Relaxed surfaces of BPd2 (Pnnm)

Miller indices refer to the conventional cell with roughly a = 4.7 Å, b = 5.1 Å, c = 3.1 Å. A slab's termination, or an adsorbate's site, needn't be the most stable one. Unless it was free, the lattice is the bulk crystal's, which may come from another functional.

A (110) slab (6 B and 12 Pd atoms), relaxed in RPBE:
18
Lattice="3.179 0 0 0 7.073 0 0 0 24.1548" pbc="T T F"
Pd 0 6.611 7.239
Pd 1.59 1.877 8.261
B 0 3.251 8.522
B 1.59 6.782 8.555
Pd 1.59 4.612 8.808
Pd 0 7.017 9.996
Pd 0 2.825 10.663
Pd 1.59 5.174 11.735
B 1.59 3.036 12.077
B 0 6.572 12.077
Pd 1.59 0.897 12.42
Pd 0 3.246 13.492
Pd 0 6.127 14.158
Pd 1.59 1.459 15.347
B 0 2.82 15.633
B 1.59 6.362 15.6
Pd 1.59 4.194 15.894
Pd 0 6.533 16.916

A (110) slab with OH added as an adsorbate (12 B, 1 H, 1 O and 24 Pd atoms), relaxed in RPBE with the first 24 atoms held:
38
Lattice="6.3581 0 0 0 7.073 0 0 0 24.1548" pbc="T T F"
Pd 0 6.611 5.989
Pd 3.179 6.611 5.989
Pd 1.59 1.877 7.011
Pd 4.769 1.877 7.011
B 0 3.251 7.272
B 3.179 3.251 7.272
B 1.59 6.782 7.305
B 4.769 6.782 7.305
Pd 1.59 4.612 7.558
Pd 4.769 4.612 7.558
Pd 0 7.017 8.746
Pd 3.179 7.017 8.746
Pd 0 2.825 9.413
Pd 3.179 2.825 9.413
Pd 1.59 5.174 10.485
Pd 4.769 5.174 10.485
B 1.59 3.036 10.827
B 4.769 3.036 10.827
B 0 6.572 10.827
B 3.179 6.572 10.827
Pd 1.59 0.897 11.17
Pd 4.769 0.897 11.17
Pd 0 3.246 12.242
Pd 3.179 3.246 12.242
Pd 0.003 6.15 12.903
Pd 3.178 6.135 12.906
Pd 1.549 1.495 14.118
Pd 4.803 1.493 14.108
B 3.18 2.847 14.347
B 1.594 6.393 14.332
B 4.767 6.393 14.329
Pd 1.574 4.218 14.598
Pd 4.795 4.219 14.58
B 0.01 2.689 15.245
Pd 3.184 6.537 15.652
Pd 6.357 6.55 15.652
O 0.032 2.522 16.628
H 5.545 2.785 17.037

A (110) slab (12 B and 24 Pd atoms), relaxed in RPBE with the first 24 atoms held:
36
Lattice="6.3581 0 0 0 7.073 0 0 0 24.1548" pbc="T T F"
Pd 0 6.611 5.989
Pd 3.179 6.611 5.989
Pd 1.59 1.877 7.011
Pd 4.769 1.877 7.011
B 0 3.251 7.272
B 3.179 3.251 7.272
B 1.59 6.782 7.305
B 4.769 6.782 7.305
Pd 1.59 4.612 7.558
Pd 4.769 4.612 7.558
Pd 0 7.017 8.746
Pd 3.179 7.017 8.746
Pd 0 2.825 9.413
Pd 3.179 2.825 9.413
Pd 1.59 5.174 10.485
Pd 4.769 5.174 10.485
B 1.59 3.036 10.827
B 4.769 3.036 10.827
B 0 6.572 10.827
B 3.179 6.572 10.827
Pd 1.59 0.897 11.17
Pd 4.769 0.897 11.17
Pd 0 3.246 12.242
Pd 3.179 3.246 12.242
Pd 0.001 6.129 12.909
Pd 3.18 6.131 12.908
Pd 1.592 1.468 14.1
Pd 4.769 1.468 14.1
B 1.591 6.371 14.343
B 4.77 6.371 14.343
B 0.001 2.83 14.377
B 3.18 2.832 14.379
Pd 1.59 4.206 14.64
Pd 4.771 4.206 14.64
Pd 3.181 6.537 15.665
Pd 0.002 6.553 15.662
